Relaxed structures: I4/mmm Bi2O2Se(103) on P-421m BaSe3(100)

3 cells of Bi2O2Se(103) on 3 of BaSe3(100), with [3-1-1] along [01-1]; the film is strained by −0.9% and −5.0% in the plane and +3.7% along its normal. The learned potential PET-MAD placed the film on the substrate, for up to three pairs of terminations. DFT then relaxed up to 6 Å on each side of the interface, with the rest of the substrate held and the rest of the film rigid, and the same atoms of each slab alone.

The interface (21 Ba, 48 Bi, 48 O and 87 Se atoms), relaxed in r2SCAN+rVV10:
204
Lattice="4.2286 7.3075 0 -8.4572 7.3075 0 0 0 61.44" pbc="T T F"
Se -2.121 2.006 6.502
Se -6.35 9.313 6.502
Se -2.121 9.313 6.502
Se -3.45 3.45 7.8
Se 0.779 3.45 7.8
Se -3.45 10.758 7.8
Ba 0.023 0.088 8.203
Ba -4.206 7.395 8.203
Ba 0.023 7.395 8.203
Se -2.149 4.957 9.196
Se 2.08 4.957 9.196
Se -2.149 12.264 9.196
Se -6.284 8.767 10.282
Se -2.055 8.767 10.282
Se 2.173 8.767 10.282
Ba -4.212 3.712 11.597
Ba 0.017 3.712 11.597
Ba -4.212 11.02 11.597
Se -4.962 7.349 11.679
Se -0.733 7.349 11.679
Se 3.495 7.349 11.679
Se -6.285 5.91 13.023
Se -2.056 5.91 13.023
Se 2.172 5.91 13.023
Se -2.172 2.256 13.882
Se -6.401 9.564 13.882
Se -2.172 9.564 13.882
Ba 0 0 15.28
Se -3.504 3.654 15.28
Se 0.724 3.654 15.28
Ba -4.229 7.308 15.28
Ba 0 7.307 15.28
Se -3.504 10.961 15.28
Se -2.172 5.051 16.677
Se 2.056 5.051 16.677
Se -2.172 12.359 16.677
Se -6.285 8.705 17.536
Se -2.056 8.705 17.536
Se 2.172 8.705 17.536
Ba -4.229 3.654 18.933
Ba 0 3.654 18.933
Se -4.953 7.308 18.933
Se -0.724 7.307 18.933
Se 3.504 7.307 18.933
Ba -4.229 10.961 18.933
Se -6.285 5.91 20.331
Se -2.056 5.91 20.331
Se 2.172 5.91 20.331
Se -2.172 2.256 21.19
Se -6.401 9.564 21.19
Se -2.172 9.564 21.19
Ba 0 0 22.587
Se -3.504 3.654 22.587
Se 0.724 3.654 22.587
Ba -4.229 7.308 22.587
Ba 0 7.307 22.587
Se -3.504 10.961 22.587
Se -2.172 5.051 23.985
Se 2.056 5.051 23.985
Se -2.172 12.359 23.985
Se -6.285 8.705 24.843
Se -2.056 8.705 24.843
Se 2.172 8.705 24.843
Se -4.932 7.307 26.211
Se -0.717 7.315 26.245
Se 3.48 7.265 26.192
Ba 0.009 10.948 26.23
Ba 0.003 3.631 26.271
Ba -4.227 10.941 26.257
Se -6.239 5.892 27.607
Se 2.128 5.893 27.592
Se -2.026 5.923 27.677
Se -2.233 2.202 28.456
Se -6.409 9.505 28.537
Se -2.178 9.577 28.578
Ba 4.162 7.256 29.707
Se -3.599 3.648 29.755
Ba -4.185 7.281 29.815
Se 0.591 3.509 29.898
Ba 0.037 7.388 30.021
Se -3.452 11.017 29.986
Se 2.131 4.983 30.946
Se -2.108 12.604 31.188
Se -2.23 4.841 31.316
O 3.514 7.098 32.177
O 0.656 7.887 32.614
O -1.695 10.153 33.073
Se -4.298 7.786 33.331
Bi 1.968 6.381 33.417
Bi -1.439 2.66 33.749
Bi -4.45 4.852 33.664
Bi -7.316 7.438 33.692
Bi -3.515 10.719 33.946
Se 1.343 2.922 34.021
Bi -0.813 8.476 34.108
Se -1.437 5.395 34.202
O 0.573 10.078 34.622
O -2.37 12.539 34.554
O 3.249 7.778 34.673
O -1.407 2.703 36.027
O -4.287 5.116 35.954
O -7.091 7.499 35.983
Se -2.514 9.843 36.424
Bi 0.157 4.436 36.631
Bi -2.792 6.737 36.672
Bi -5.653 9.243 36.681
Bi -6.317 5.583 36.827
Se -5.267 12.247 36.808
Bi -0.696 0.687 36.851
Bi -3.4 3.165 36.865
Se 0.359 7.441 36.868
O 0.838 2.375 37.566
O -2 4.855 37.561
O -4.843 7.24 37.558
O 0.32 4.658 38.923
O -2.499 7.094 38.923
O -5.318 9.53 38.923
Bi 1.844 6.327 39.569
Bi -0.975 8.763 39.569
Bi -3.794 11.199 39.569
Se -2.064 2.073 39.685
Se -4.883 4.509 39.685
Se -7.702 6.945 39.685
Bi 1.097 2.706 39.815
Bi -1.722 5.142 39.815
Bi -4.541 7.577 39.815
O -0.206 6.801 40.456
O -3.025 9.237 40.456
O -5.844 11.672 40.456
O 2.11 6.591 41.838
O -0.71 9.027 41.838
O -3.529 11.463 41.838
Bi -0.595 0.952 42.484
Bi -3.414 3.388 42.484
Bi -6.233 5.824 42.484
Se -0.274 4.006 42.6
Se -3.093 6.442 42.6
Se -5.912 8.878 42.6
Bi 0.068 7.075 42.73
Bi -2.751 9.51 42.73
Bi -5.57 11.946 42.73
O 1.584 8.734 43.37
O -1.235 11.169 43.37
O -4.054 13.605 43.37
O -0.329 1.216 44.753
O -3.149 3.652 44.753
O -5.968 6.088 44.753
Bi 1.195 2.885 45.399
Bi -1.624 5.321 45.399
Bi -4.444 7.757 45.399
Se 1.516 5.939 45.514
Se -1.303 8.375 45.514
Se -4.122 10.81 45.514
Bi 1.858 9.007 45.644
Bi -0.961 11.443 45.644
Bi -3.781 13.879 45.644
O -0.855 3.359 46.285
O -3.674 5.795 46.285
O -6.493 8.231 46.285
O 1.46 3.149 47.668
O -1.359 5.585 47.668
O -4.178 8.021 47.668
Bi 0.165 7.254 48.314
Bi -2.654 9.69 48.314
Bi -5.473 12.126 48.314
Se 3.305 7.872 48.429
Se 0.486 10.308 48.429
Se -2.333 12.743 48.429
Bi -0.581 3.633 48.559
Bi -3.4 6.069 48.559
Bi -6.219 8.505 48.559
O 0.934 5.292 49.2
O -1.885 7.728 49.2
O -4.704 10.164 49.2
O 0.448 7.569 50.549
O -2.371 10.005 50.549
O -5.19 12.441 50.549
Bi 1.926 9.239 51.135
Bi -0.893 11.675 51.135
Bi -3.712 14.111 51.135
Se 0.871 2.523 51.359
Se -1.948 4.958 51.359
Se -4.767 7.394 51.359
Bi 1.222 5.599 51.528
Bi -1.597 8.035 51.528
Bi -4.416 10.471 51.528
O 2.732 7.308 52.078
O -0.087 9.743 52.078
O -2.907 12.179 52.078
O -2.051 2.21 53.432
O -4.87 4.646 53.432
O -7.689 7.082 53.432
Se -0.06 6.999 54.036
Se -2.879 9.435 54.036
Se -5.698 11.871 54.036
Bi -0.694 3.84 54.056
Bi -3.513 6.276 54.056
Bi -6.332 8.712 54.056
Bi 2.896 7.511 54.289
Bi 0.077 9.947 54.289
Bi -2.742 12.383 54.289
O 0.216 1.964 54.947
O -2.603 4.4 54.947
O -5.422 6.836 54.947

The strained slab of I4/mmm Bi2O2Se(103) alone (48 Bi, 48 O and 24 Se atoms), relaxed in r2SCAN+rVV10:
120
Lattice="4.2286 7.3075 0 -8.4572 7.3075 0 0 0 35.84" pbc="T T F"
O 1.027 7.955 6.984
O -1.792 10.391 6.984
O -4.611 12.826 6.984
Bi -1.599 2.472 7.684
Bi -4.418 4.907 7.684
Bi -7.238 7.343 7.684
Se 1.272 2.918 7.919
Se -1.547 5.354 7.92
Bi 1.981 6.119 7.884
Se -4.366 7.789 7.919
Bi -0.838 8.554 7.884
Bi -3.657 10.99 7.884
O 3.305 7.729 8.553
O 0.486 10.165 8.553
O -2.333 12.6 8.553
O -1.473 2.641 9.889
O -4.292 5.077 9.89
O -7.112 7.514 9.89
Bi 0.047 4.37 10.491
Bi -2.772 6.806 10.49
Bi -5.591 9.242 10.49
Se 0.357 7.412 10.604
Se -2.462 9.848 10.604
Se -5.281 12.284 10.604
Bi -0.65 0.719 10.817
Bi -3.469 3.155 10.817
Bi -6.288 5.591 10.817
O 0.809 2.38 11.437
O -2.01 4.816 11.437
O -4.829 7.252 11.437
O 0.323 4.658 12.786
O -2.497 7.094 12.786
O -5.316 9.53 12.786
Bi 1.847 6.327 13.432
Bi -0.972 8.763 13.432
Bi -3.792 11.199 13.432
Se -2.061 2.073 13.547
Se -4.88 4.509 13.547
Se -7.699 6.945 13.547
Bi 1.1 2.706 13.677
Bi -1.719 5.142 13.677
Bi -4.538 7.577 13.677
O -0.203 6.801 14.318
O -3.022 9.237 14.318
O -5.841 11.672 14.318
O 2.112 6.591 15.701
O -0.707 9.027 15.701
O -3.526 11.463 15.701
Bi -0.592 0.952 16.346
Bi -3.411 3.388 16.346
Bi -6.231 5.824 16.346
Se -0.271 4.006 16.462
Se -3.09 6.442 16.462
Se -5.91 8.878 16.462
Bi 0.071 7.075 16.592
Bi -2.748 9.51 16.592
Bi -5.568 11.946 16.592
O 1.586 8.734 17.233
O -1.233 11.169 17.233
O -4.052 13.605 17.233
O -0.327 1.216 18.615
O -3.146 3.652 18.615
O -5.965 6.088 18.615
Bi 1.197 2.885 19.261
Bi -1.622 5.321 19.261
Bi -4.441 7.757 19.261
Se 1.518 5.939 19.377
Se -1.301 8.375 19.377
Se -4.12 10.81 19.377
Bi 1.86 9.008 19.506
Bi -0.959 11.443 19.506
Bi -3.778 13.879 19.506
O -0.853 3.359 20.148
O -3.672 5.795 20.148
O -6.491 8.231 20.148
O 1.463 3.149 21.53
O -1.356 5.585 21.53
O -4.175 8.021 21.53
Bi 0.168 7.254 22.176
Bi -2.651 9.69 22.176
Bi -5.47 12.126 22.176
Se 3.308 7.872 22.292
Se 0.489 10.308 22.292
Se -2.33 12.743 22.292
Bi -0.579 3.633 22.421
Bi -3.398 6.069 22.421
Bi -6.217 8.505 22.421
O 0.937 5.292 23.062
O -1.882 7.728 23.062
O -4.701 10.164 23.062
O 0.451 7.569 24.411
O -2.368 10.005 24.411
O -5.187 12.441 24.411
Bi 1.928 9.239 24.998
Bi -0.891 11.675 24.998
Bi -3.71 14.111 24.998
Se 0.874 2.523 25.221
Se -1.946 4.958 25.221
Se -4.765 7.394 25.221
Bi 1.225 5.599 25.39
Bi -1.594 8.035 25.39
Bi -4.413 10.471 25.39
O 2.734 7.308 25.94
O -0.085 9.743 25.94
O -2.904 12.179 25.94
O -2.049 2.21 27.294
O -4.868 4.646 27.294
O -7.687 7.082 27.294
Bi -0.691 3.84 27.919
Bi -3.51 6.276 27.919
Se -0.058 6.999 27.898
Bi -6.329 8.712 27.919
Se -2.877 9.435 27.898
Se -5.696 11.871 27.898
Bi 2.898 7.511 28.151
Bi 0.079 9.947 28.151
Bi -2.74 12.383 28.151
O 0.219 1.964 28.809
O -2.6 4.4 28.809
O -5.42 6.836 28.809
